Relaxed structures: GaAs/In0.3125Al0.25Ga0.4375P on AlAs(001)

Each layer is strained to the substrate's lattice, and an alloy is one quasirandom cell.

Bulk In0.3125Al0.25Ga0.4375P, strained in its (001) plane (4 Al, 7 Ga, 5 In and 16 P atoms), relaxed in r2SCAN+rVV10:
32
Lattice="8.0115 0 0 0 8.0115 0 0 0 10.9974" pbc="T T T"
In 4.03 4.017 0.608
Al 7.991 4.021 0.617
Ga 4.025 7.991 0.598
Ga 7.996 7.993 0.613
P 1.896 4.003 1.946
P 2.008 8.008 1.885
P 6.12 4.104 2.04
P 6.009 7.918 1.975
In 1.965 1.992 3.438
In 6.041 1.997 3.436
In 1.973 6.014 3.439
Ga 6.047 6.014 3.436
P 4.107 5.912 4.81
P 4.003 2.105 4.904
P 7.917 6.022 4.922
P 8.008 1.993 5.016
Al 4.023 4.029 6.259
Al 7.994 4.025 6.271
In 4.017 7.991 6.257
Ga 7.993 7.994 6.268
P 2.003 4.023 7.588
P 6.008 4.009 7.61
P 1.894 8.002 7.644
P 6.111 -0.001 7.664
Al 1.97 2.002 8.936
Ga 6.042 2 8.939
Ga 1.967 6.014 8.933
Ga 6.042 6.013 8.936
P 4.018 1.905 10.197
P 4.006 6.1 10.177
P 7.997 2.013 10.308
P 8.009 5.997 10.287

A superlattice of the two layers (5 Al, 24 As, 34 Ga, 9 In and 24 P atoms), relaxed in r2SCAN:
96
Lattice="8.0115 0 0 0 8.0115 0 0 0 33.4104" pbc="T T T"
Ga 4.029 4.031 0.731
Ga 7.988 4.03 0.744
Ga 4.027 7.997 0.75
Ga 7.986 7.994 0.782
As 2.006 4.032 2.122
As 2.009 7.989 2.141
As 6.005 4.013 2.17
As 5.999 8.009 2.19
Ga 2.005 2.008 3.519
Ga 6.005 2.009 3.568
Ga 2.006 6.006 3.561
Ga 6.005 6.007 3.579
As 0.011 2.005 4.95
As 3.993 2.005 4.954
As 0.004 6.008 4.967
As 4.001 6.007 4.972
Ga 0.004 0.004 6.364
Ga 4.001 0.004 6.365
Ga 0.004 4.003 6.363
Ga 4.001 4.003 6.364
As 2.003 0.001 7.773
As 6.008 0.002 7.767
As 2.004 4.005 7.765
As 6.007 4.004 7.759
Ga 2.005 2.007 9.168
Ga 6.006 2.007 9.167
Ga 2.005 6.004 9.169
Ga 6.006 6.004 9.168
As 0.001 2.015 10.562
As 4.005 2.008 10.575
As 0.002 5.995 10.569
As 4.003 6.003 10.58
Ga 0.003 0.003 11.939
Ga 4.002 0.003 11.973
Ga 0.003 4 11.992
Ga 4.003 4.001 11.995
As 6.027 0.002 13.34
As 1.984 0.01 13.359
As 2.002 3.993 13.412
As 6.009 3.999 13.395
Ga 1.983 1.975 14.818
Ga 6.025 1.974 14.775
Ga 1.984 6.032 14.769
Ga 6.027 6.033 14.758
As 4.01 6.099 16.115
As 4.028 1.902 16.165
As 7.984 1.993 16.239
As 8.006 6.011 16.19
In 4.036 4.023 17.641
Al 7.99 4.026 17.615
Ga 4.031 7.981 17.644
Ga 7.995 7.983 17.637
P 2.005 8.003 18.907
P 1.889 4.005 18.951
P 6.017 7.91 19.004
P 6.131 4.109 19.054
In 1.962 1.995 20.444
In 6.047 1.998 20.446
In 1.971 6.008 20.454
Ga 6.054 6.01 20.459
P 4.108 5.909 21.817
P 4.003 2.107 21.903
P 7.922 6.02 21.937
P 8.01 1.993 22.022
Al 4.024 4.026 23.257
Al 7.997 4.021 23.271
In 4.018 7.992 23.256
Ga 7.995 7.994 23.271
P 2.004 4.021 24.577
P 6.011 4.008 24.598
P 1.895 8.003 24.642
P 6.113 0 24.659
Al 1.968 2.007 25.922
Ga 6.046 2.005 25.924
Ga 1.965 6.009 25.918
Ga 6.045 6.008 25.921
P 4.007 6.095 27.147
P 4.018 1.911 27.167
P 7.998 2.025 27.294
P 8.01 5.987 27.273
Ga 4.023 7.992 28.545
In 4.027 4.018 28.578
Al 7.991 4.022 28.62
Ga 7.997 7.994 28.569
P 2.01 8.01 29.825
P 1.91 4.004 29.938
P 6.005 7.92 29.912
P 6.099 4.106 30.026
In 1.987 1.97 31.399
In 6.022 1.976 31.389
In 1.989 6.039 31.398
Ga 6.023 6.04 31.39
P 4.105 6.023 32.805
P 7.912 6.036 32.836
P 4.009 1.999 32.899
P 8.006 1.985 32.933
